Relaxed structures: amorphous Co56B18P18Fe8

A learned potential made each cell by melting and quenching, and DFT then relaxed it at 0 K.

A cell of the glass, with its volume free (18 B, 56 Co, 8 Fe and 18 P atoms), relaxed in r2SCAN:
100
Lattice="10.0105 0 0 0 10.0105 0 0 0 10.0105" pbc="T T T"
Co 7.2 2.781 0.177
Co 1.744 5.591 0.185
Co 5.063 6.809 0.156
Co 7.672 10.001 0.245
Co 2.306 9.858 0.549
Fe 0.039 9.857 0.631
P 7.184 6.27 0.725
Fe 3.342 1.944 0.925
B 3.297 6.538 1.019
Co 3.815 4.557 1.061
Co 1.317 7.69 1.354
Co 9.139 2.143 1.496
Co 8.353 4.634 1.477
B 1.043 1.414 1.696
Co 6.517 8.271 1.669
Co 1.493 3.58 1.764
P 0.295 5.726 1.805
Co 5.065 0.207 2.045
P 8.639 8.89 2.017
Co 5.412 2.8 2.051
Co 3.66 8.256 2.082
B 7.361 3.094 2.173
B 3.122 0.332 2.321
Fe 7.267 0.893 2.358
Co 5.224 6.352 2.423
Co 8.427 6.808 2.599
B 3.324 3.431 2.754
Co 2.725 5.842 2.773
B 4.641 4.567 2.966
Fe 1.48 9.246 3.023
B 0.274 2.457 3.103
B 4.18 1.617 3.158
Co 2.185 1.791 3.313
Co 9.592 0.482 3.5
Co 9.846 4.38 3.452
Co 6.64 4.505 3.521
Co 0.767 6.916 3.769
Fe 8.211 2.567 3.88
Co 7.651 8.859 4.012
P 6.762 6.665 4.083
Co 5.271 8.288 4.083
P 2.988 7.478 4.266
Co 3.497 9.878 4.26
Co 5.824 1.01 4.367
Co 4.605 3.217 4.467
B 7.892 0.728 4.602
Co 2.261 4.025 4.552
Co 4.395 5.834 4.708
P 9.707 8.519 4.772
B 1.605 0.586 4.903
Co 0.563 2.298 5.105
B 6.649 3.435 5.17
P 0.635 5.267 5.192
Co 8.744 6.55 5.151
B 2.581 2.202 5.294
Co 8.548 4.107 5.501
Co 1.728 8.681 5.592
B 6.873 9.914 5.78
Co 6.615 5.496 5.945
B 5.205 7.259 5.954
P 4.497 1.672 6.093
Co 7.509 1.845 6.226
P 3.544 4.467 6.246
Co 4.864 9.46 6.247
Fe 9.668 0.422 6.299
Co 6.987 8.011 6.301
Co 2.636 0.782 6.667
Co 3.204 6.911 6.693
Co 5.501 3.524 6.803
P 9.666 2.872 6.984
B 4.96 5.839 6.986
Co 9.57 8.026 6.965
Co 9.962 5.155 7.148
Co 1.855 3.186 7.264
B 3.022 8.836 7.288
P 8.077 6.199 7.386
B 1.546 7.875 7.466
Co 7.874 3.852 7.868
Co 6.751 9.91 7.9
Co 5.109 7.795 7.968
P 1.635 5.99 8.061
P 6.475 2.055 8.183
Co 1.218 9.688 8.341
Co 4.021 2.46 8.442
Co 8.754 1.531 8.472
Fe 3.711 5.071 8.456
Co 6.215 5.455 8.57
P 8.961 9.359 8.558
Co 3.944 9.992 8.625
B 2.399 1.297 8.689
Co 7.47 7.707 8.946
Co 0.36 7.556 9.217
Fe 2.891 7.798 9.331
Co 9.022 5.633 9.385
P 2.346 3.59 9.547
Co 0.91 2.037 9.738
P 9.235 3.475 9.704
P 5.275 3.74 9.769
P 5.603 9.001 9.808
Co 5.486 1.213 9.974

A cell of the glass, with its volume free (18 B, 56 Co, 8 Fe and 18 P atoms), relaxed in r2SCAN:
100
Lattice="9.992 0 0 0 9.992 0 0 0 9.992" pbc="T T T"
Co 5.876 6.392 0.172
P 1.008 9.268 0.174
Co 2.618 0.984 0.294
Fe 7.26 4.178 0.469
Co 6.702 0.505 0.646
P 1.576 6.149 0.661
Co 2.691 8.012 0.752
Co 2.049 4.061 1.024
Co 9.495 5.436 1.019
Co 4.427 3.205 1.114
Co 9.16 0.111 1.184
Co 5.155 8.529 1.369
Co 0.702 1.946 1.495
P 7.647 6.348 1.696
Fe 9.914 7.751 1.85
Co 8.224 2.27 1.963
Co 4.651 0.893 2.073
P 6.236 2.992 2.278
Co 1.369 9.667 2.321
P 2.631 1.698 2.437
P 9.86 3.774 2.356
B 5.899 7.107 2.358
Co 5.588 5.112 2.475
Co 7.58 8.421 2.492
B 6.358 9.939 2.531
P 3.445 8.813 2.63
P 3.437 4.737 2.815
Co 1.406 5.814 2.868
Co 7.912 4.574 3.005
P 8.392 0.497 3.238
Co 1.772 3.355 3.407
Co 4.085 6.859 3.376
Co 4.338 2.852 3.666
Co 6.456 1.465 3.804
Co 0.477 1.306 4
Fe 9.078 6.753 4.007
Fe 1.783 7.85 3.987
Co 5.329 9.033 3.982
Fe 3.032 0.36 4.067
B 6.323 3.82 4.154
Co 6.631 6.793 4.236
Co 9.527 9.038 4.301
Co 9.838 4.474 4.467
Fe 8.28 2.566 4.905
Co 4.982 5.166 4.922
B 1.035 6.062 4.868
P 4.763 1.028 5.208
Fe 2.915 4.077 5.338
B 4.829 7.276 5.306
P 1.33 9.664 5.354
P 0.75 2.862 5.519
Co 7.458 4.818 5.502
Co 2.945 6.519 5.676
Co 5.538 3.01 5.916
B 9.342 5.711 5.952
P 8.192 9.071 5.988
Co 2.436 1.477 6.137
Co 6.734 0.8 6.248
Co 3.797 9.11 6.165
Co 0.578 7.481 6.27
Co 6.196 8.333 6.3
B 6.058 6.205 6.362
Co 9.564 0.92 6.504
Co 1.096 5.004 6.53
Co 8.104 6.971 6.669
B 3.621 3.036 6.921
P 7.262 2.718 7.24
Co 9.012 4.053 7.337
Co 4.412 4.846 7.25
Co 4.456 1.342 7.467
Co 1.533 9.503 7.506
B 5.361 9.59 7.465
Co 4.573 7.221 7.623
P 2.481 7.55 7.552
Co 1.115 2.808 7.677
B 2.542 4.491 7.713
B 9.64 6.127 7.759
Co 9.26 8.837 7.933
B 6.569 6.962 7.962
B 9.078 2.212 8.148
Co 6.808 4.967 8.074
B 2.398 1.248 8.197
Co 7.8 0.723 8.417
Co 3.73 9.363 8.685
Co 3.332 3.084 8.916
Co 0.909 4.89 8.922
Co 0.37 0.951 9.029
Co 0.88 7.373 8.951
Co 6.099 8.591 8.984
Co 6.049 2.53 9.103
B 8.761 4.979 9.09
Co 8.189 6.868 9.153
Co 3.262 5.933 9.261
P 5.031 4.538 9.412
B 1.52 2.578 9.674
B 4.355 7.678 9.679
P 4.753 0.943 9.802
P 8.059 8.939 9.827
Fe 9.506 3.225 9.867
B 7.863 2.039 9.976

A cell of the glass, with its volume free (18 B, 56 Co, 8 Fe and 18 P atoms), relaxed in r2SCAN:
100
Lattice="9.9881 0 0 0 9.9881 0 0 0 9.9881" pbc="T T T"
B 9.684 9.446 0.069
Co 2.058 0.009 0.275
P 6.988 5.75 0.341
B 6.616 8.521 0.432
Co 1.983 3.324 0.498
P 9.813 3.727 0.728
Fe 4.587 7.528 0.67
Co 8.439 7.832 0.658
B 2.256 7.931 0.693
Co 0.192 1.313 0.905
P 6.829 1.987 0.918
P 3.627 4.755 1.062
P 0.424 6.587 1.14
Co 5.572 0.102 1.29
Fe 4.633 2.714 1.351
Co 8.591 5.327 1.735
P 2.684 1.471 1.788
Co 0.662 8.639 1.805
Co 5.699 5.207 1.926
Co 8.54 2.716 2.188
Co 1.171 4.898 2.202
Fe 3.398 9.059 2.188
Co 6.445 7.931 2.329
Co 8.065 9.977 2.291
Co 2.534 6.817 2.358
Co 1.208 2.713 2.869
P 8.653 7.745 2.854
P 4.62 6.893 3.022
Co 6.432 1.929 3.134
B 7.403 4.282 3.099
P 9.745 1.156 3.178
Co 3.597 4.379 3.21
B 6.143 9.789 3.208
Co 4.328 0.898 3.319
B 5.635 3.74 3.309
Co 1.914 0.454 3.607
Co 0.515 6.763 3.727
B 1.71 8.382 3.785
Co 8.059 6.024 4.105
Co 9.802 9.198 4.066
Co 9.35 3.899 4.153
P 2.706 2.46 4.404
Co 5.511 5.507 4.43
Co 5.04 8.59 4.471
Co 7.469 8.797 4.459
B 3.172 9.14 4.549
Co 8.141 1.141 4.721
Fe 1.691 4.602 4.672
B 5.998 0.567 4.802
Co 3.064 7.044 4.821
Co 4.768 2.945 4.966
Co 7.085 3.609 4.984
Co 0.59 1.777 5.314
P 9.81 5.617 5.447
P 6.827 7.024 5.528
P 3.825 4.965 5.636
Fe 3.816 0.743 5.67
B 8.727 2.72 5.68
Co 1.586 9.262 5.766
Co 8.963 7.528 6.062
P 9.291 9.668 6.106
Co 6.335 1.635 6.491
Co 2.656 3.005 6.566
Co 6.336 8.936 6.606
Co 7.879 5.354 6.706
Co 3.929 8.571 6.75
B 1.815 1.095 6.783
Fe 0.097 3.687 6.797
Co 5.356 6.345 6.819
Fe 5.47 4.026 7.136
Co 8.756 1.461 7.245
B 4.491 2.133 7.219
P 1.722 7.741 7.293
B 5.073 0.363 7.376
Co 0.547 5.957 7.506
Fe 3.122 5.857 7.566
P 7.648 3.384 7.686
B 6.875 0.349 7.97
Co 0.89 9.809 8.045
Co 3.213 0.753 8.112
Co 8.507 9.056 8.068
P 8.845 6.967 8.225
B 4.715 7.332 8.348
P 1.694 4.291 8.41
Co 1.071 2.156 8.476
Co 3.804 3.384 8.81
Co 6.772 7.121 8.761
Co 3.052 8.296 8.92
Co 5.434 9.109 8.94
B 9.431 0.847 9.039
Co 5.367 1.503 9.119
Co 8.549 4.942 9.106
Co 4.882 5.584 9.333
Co 0.627 7.796 9.356
Co 8.507 2.522 9.527
Co 6.267 3.721 9.535
Co 7.603 0.231 9.868
B 3.27 1.731 9.851
Co 2.327 5.974 9.927
B 4.014 0.003 9.954

A cell of the glass, with its volume free (18 B, 56 Co, 8 Fe and 18 P atoms), relaxed in r2SCAN:
100
Lattice="10.0086 0 0 0 10.0086 0 0 0 10.0086" pbc="T T T"
Fe 7.996 3.094 0.072
P 6.971 0.449 0.429
Fe 6.137 8.346 0.435
P 7.972 6.424 0.464
B 4.055 9.044 0.601
Co 3.708 1.046 0.95
Co 3.145 4.692 0.884
P 0.21 9.374 0.914
P 2.047 2.582 0.955
Co 9.486 4.88 1.026
P 1.508 6.057 1.038
Co 5.667 3.756 1.109
Co 2.234 8.406 1.225
Co 9.725 7.357 1.327
Co 6.018 6.138 1.444
Co 9.946 2.356 1.549
B 7.454 4.722 1.458
B 5.226 1.995 1.907
Co 8.192 9.308 1.914
Co 4.447 7.774 2.111
Co 5.65 0.006 2.248
Co 1.672 0.623 2.168
Co 7.281 1.879 2.161
B 8.508 3.566 2.252
B 3.535 9.585 2.343
Co 3.405 2.895 2.608
P 4.475 4.781 2.651
Co 1.155 4.161 2.818
B 0.361 6.283 2.88
P 9.645 0.557 3.033
B 4.117 1.108 3.028
Co 2.61 6.345 2.956
P 6.578 7.929 2.995
Co 6.734 4.221 3.242
B 2.869 8.297 3.313
Co 0.868 8.515 3.385
Co 9.048 4.948 3.599
Co 8.663 7.429 3.842
Co 8.976 2.407 3.975
Co 5.231 6.203 4.022
Fe 1.34 1.997 4.1
Fe 7.549 9.94 4.173
Co 4.811 8.596 4.348
Co 2.896 0.093 4.36
B 3.481 2.104 4.407
P 6.787 2.445 4.432
Co 4.747 3.627 4.629
P 7.286 5.769 4.65
Co 5.255 0.979 4.809
B 0.243 3.903 4.815
Co 1.016 5.819 4.759
P 3.346 5.682 5.111
Co 2.331 3.755 5.201
Co 2.582 7.757 5.236
Fe 0.146 0.309 5.262
P 0.325 7.919 5.395
Co 8.141 3.784 5.799
B 9.782 2.471 5.876
Co 6.272 9.049 6.01
Co 7.773 1.201 6.143
B 2.156 0.379 6.177
Fe 8.886 6.142 6.201
Co 3.529 1.867 6.41
Co 4.717 6.954 6.436
Co 8.642 8.769 6.364
Co 5.884 2.816 6.504
Co 6.46 5.289 6.734
Co 3.778 9.321 6.71
Co 0.518 4.198 6.845
Co 4.088 4.397 6.81
Co 1.077 6.721 7.016
P 5.485 0.713 7.055
P 7.081 7.397 7.095
Co 1.192 1.755 7.227
B 2.361 3.479 7.26
Co 1.167 9.187 7.394
B 7.303 3.499 7.671
P 2.973 7.461 7.665
P 9.31 0.297 7.76
Co 8.976 2.493 7.826
B 2.736 0.556 7.996
B 4.622 5.704 8.181
Co 7.176 9.261 8.399
Co 6.741 1.666 8.597
Co 8.231 5.006 8.608
Co 2.49 5.161 8.554
P 0.274 5.547 8.605
Fe 8.965 7.536 8.568
Co 5.69 4.018 8.691
Co 2.998 2.495 8.889
Co 6.334 6.557 8.929
Co 4.666 0.078 8.99
B 2.851 9.07 9.128
Fe 0.617 3.286 9.246
Co 1.352 7.387 9.309
Co 1.455 0.577 9.596
P 4.985 2.265 9.693
Co 3.918 7.138 9.665
Co 8.948 0.805 9.772
B 4.864 5.361 9.941
